Relaxed structures from a DFT study of these cases:
- the reaction Mn* + PMe3(g) → Mn(PMe3)* at a top Mn atom (originally bonded to 5 Cl) on MnCl2(10-14)
- the reaction Mn(PMe3)* + 2 Cl* → Mn vacancy + MnCl2(PMe3)(g) at a top Mn atom (originally bonded to 5 Cl) on MnCl2(10-14)
- the reaction Mn* + 2 Cl* → Mn vacancy + MnCl2(g) at a top Mn atom (originally bonded to 5 Cl) on MnCl2(10-14)
- the reaction Mn* + 2 Cl* + PMe3(g) → Mn vacancy + MnCl2(PMe3)(g) at a top Mn atom (originally bonded to 5 Cl) on MnCl2(10-14)
- the etch reaction MnCl2(s) + PMe3(g) → MnCl2(PMe3)(g) of bulk MnCl2 (R-3m)
- a top Mn atom (originally bonded to 5 Cl) carrying 1 PMe3 on MnCl2(10-14)

They can include metastable forms and reference structures, such as a clean host or a free molecule. Learned potentials proposed many of the starting structures, and made any amorphous part.

A slab (C3Cl48H9Mn24P, net moment 120 μB), relaxed in r2SCAN+rVV10 with the first 18 atoms held:
85
Lattice="13.1473 0 0 5.2802 12.0403 0 0 0 27.5" pbc="T T F"
Cl 13.055 0.14 6
Cl 2.979 2.147 6
Cl 6.051 4.154 6
Cl 9.121 6.161 6
Cl 12.193 8.168 6
Cl 15.264 10.174 6
Cl 8.175 0.903 6.336
Cl 11.246 2.909 6.336
Cl 14.317 4.916 6.336
Cl 4.241 6.923 6.336
Cl 7.312 8.93 6.336
Cl 10.383 10.937 6.336
Mn 10.707 0.38 6.488
Mn 13.779 2.386 6.488
Mn 3.703 4.393 6.488
Mn 6.774 6.4 6.488
Mn 9.845 8.407 6.488
Mn 12.916 10.414 6.488
Mn 8.029 1.136 8.83
Mn 11.098 3.134 8.837
Mn 14.162 5.141 8.831
Mn 4.083 7.169 8.831
Mn 7.155 9.172 8.842
Mn 10.221 11.179 8.831
Cl 10.537 0.654 8.928
Cl 5.554 1.583 8.874
Cl 13.595 2.653 8.928
Cl 8.623 3.582 8.878
Cl 3.517 4.676 8.921
Cl 11.683 5.581 8.876
Cl 6.588 6.688 8.922
Cl 14.747 7.588 8.871
Cl 9.656 8.691 8.922
Cl 4.681 9.617 8.899
Cl 12.731 10.697 8.922
Cl 7.74 11.617 8.897
Cl 3.007 2.17 11.338
Cl 15.234 10.156 11.338
Cl 7.97 1.232 11.394
Mn 5.497 1.669 11.437
Cl 11.034 3.234 11.402
Mn 8.566 3.672 11.438
Cl 6.069 4.169 11.358
Cl 14.093 5.234 11.395
Mn 11.62 5.673 11.435
Cl 9.116 6.166 11.369
Cl 4.012 7.24 11.381
Mn 14.687 7.677 11.433
Cl 12.172 8.159 11.359
Cl 7.099 9.261 11.409
Cl 10.182 11.273 11.381
Mn 4.613 9.706 11.465
Mn 7.681 11.719 11.461
Cl 13.068 0.116 11.586
Mn 2.833 2.439 13.771
Mn 5.894 4.429 13.795
Mn 8.952 6.42 13.806
Mn 12.001 8.421 13.797
Mn 15.056 10.423 13.771
Cl 5.391 1.926 13.937
Cl 8.424 3.904 13.945
Cl 11.468 5.893 13.944
Cl 14.497 7.874 13.933
Cl 4.354 9.725 13.937
Cl 7.773 11.959 13.933
Mn 12.938 0.317 14.143
Cl 10.504 0.603 14.305
Cl 13.656 2.661 14.308
Cl 3.557 4.675 14.328
Cl 12.72 10.657 14.331
Cl 6.615 6.665 14.364
Cl 9.663 8.66 14.362
H 6.026 9.297 16.305
H 7.5 10.264 16.302
P 5.537 11.65 16.549
C 6.528 10.14 16.779
H 2.131 1.027 17.076
H 16.641 10.491 17.081
H 11.256 0.159 17.516
C 1.153 0.856 17.529
H 13.752 1.798 17.516
C 17.185 11.323 17.531
H 6.667 9.931 17.842
H 1.292 0.524 18.56
H 17.435 11.067 18.563

A slab (C3Cl48H9Mn24P, net moment 120 μB), relaxed in r2SCAN+rVV10 with the first 18 atoms held:
85
Lattice="13.1473 0 0 5.2802 12.0403 0 0 0 27.5" pbc="T T F"
Cl 13.055 0.14 6
Cl 2.979 2.147 6
Cl 6.051 4.154 6
Cl 9.121 6.161 6
Cl 12.193 8.168 6
Cl 15.264 10.174 6
Cl 8.175 0.903 6.336
Cl 11.246 2.909 6.336
Cl 14.317 4.916 6.336
Cl 4.241 6.923 6.336
Cl 7.312 8.93 6.336
Cl 10.383 10.937 6.336
Mn 10.707 0.38 6.488
Mn 13.779 2.386 6.488
Mn 3.703 4.393 6.488
Mn 6.774 6.4 6.488
Mn 9.845 8.407 6.488
Mn 12.916 10.414 6.488
Mn 8.029 1.131 8.832
Mn 11.098 3.134 8.835
Mn 14.167 5.14 8.832
Mn 4.083 7.167 8.831
Mn 7.157 9.169 8.842
Mn 10.224 11.18 8.831
Cl 10.537 0.652 8.929
Cl 5.555 1.581 8.879
Cl 13.597 2.652 8.929
Cl 8.622 3.578 8.882
Cl 3.521 4.673 8.921
Cl 11.688 5.579 8.883
Cl 6.589 6.686 8.924
Cl 14.748 7.587 8.877
Cl 9.659 8.691 8.923
Cl 4.683 9.613 8.909
Cl 12.733 10.692 8.921
Cl 7.741 11.613 8.908
Cl 3.007 2.164 11.347
Cl 15.242 10.156 11.344
Cl 7.973 1.229 11.397
Mn 5.499 1.665 11.441
Cl 11.034 3.232 11.402
Mn 8.564 3.67 11.441
Cl 6.068 4.167 11.363
Cl 14.101 5.234 11.397
Mn 11.628 5.668 11.443
Cl 9.121 6.162 11.372
Cl 4.017 7.236 11.382
Mn 14.692 7.677 11.438
Cl 12.174 8.155 11.361
Cl 7.103 9.253 11.414
Cl 10.187 11.267 11.381
Mn 4.62 9.7 11.475
Mn 7.688 11.71 11.472
Cl 13.076 0.109 11.599
Mn 2.834 2.437 13.775
Mn 5.891 4.433 13.796
Mn 8.953 6.419 13.806
Mn 12.001 8.425 13.794
Mn 15.057 10.424 13.772
Cl 5.395 1.927 13.94
Cl 8.423 3.905 13.948
Cl 11.47 5.894 13.949
Cl 14.497 7.876 13.94
Cl 4.354 9.721 13.949
Cl 7.782 11.958 13.945
Mn 12.945 0.308 14.155
Cl 10.51 0.6 14.313
Cl 13.655 2.655 14.309
Cl 3.554 4.673 14.332
Cl 12.719 10.663 14.323
Cl 6.617 6.668 14.366
Cl 9.664 8.658 14.366
H 6.037 9.288 16.303
H 7.512 10.253 16.312
P 5.552 11.641 16.558
C 6.538 10.128 16.785
H 2.16 0.997 17.084
H 16.648 10.498 17.094
H 11.281 0.165 17.538
C 1.178 0.845 17.533
H 13.79 1.794 17.506
C 17.201 11.323 17.546
H 6.672 9.911 17.847
H 1.306 0.522 18.568
H 17.455 11.06 18.575

A molecule (C3Cl2H9MnP, net moment 5 μB), relaxed in r2SCAN+rVV10:
16
C3Cl2H9MnP
Mn -2.023 -0.39 1.631
Cl -1.647 -2.556 1.977
Cl -3.283 1.374 2.06
P -0.097 0.072 0.054
C 1.495 -0.394 0.803
C -0.183 -0.99 -1.422
C 0.194 1.74 -0.613
H 1.425 -1.419 1.166
H 1.71 0.256 1.651
H 2.309 -0.316 0.079
H 0.713 -0.884 -2.036
H -0.285 -2.027 -1.102
H -1.057 -0.727 -2.018
H -0.687 2.07 -1.163
H 1.062 1.756 -1.276
H 0.355 2.436 0.21
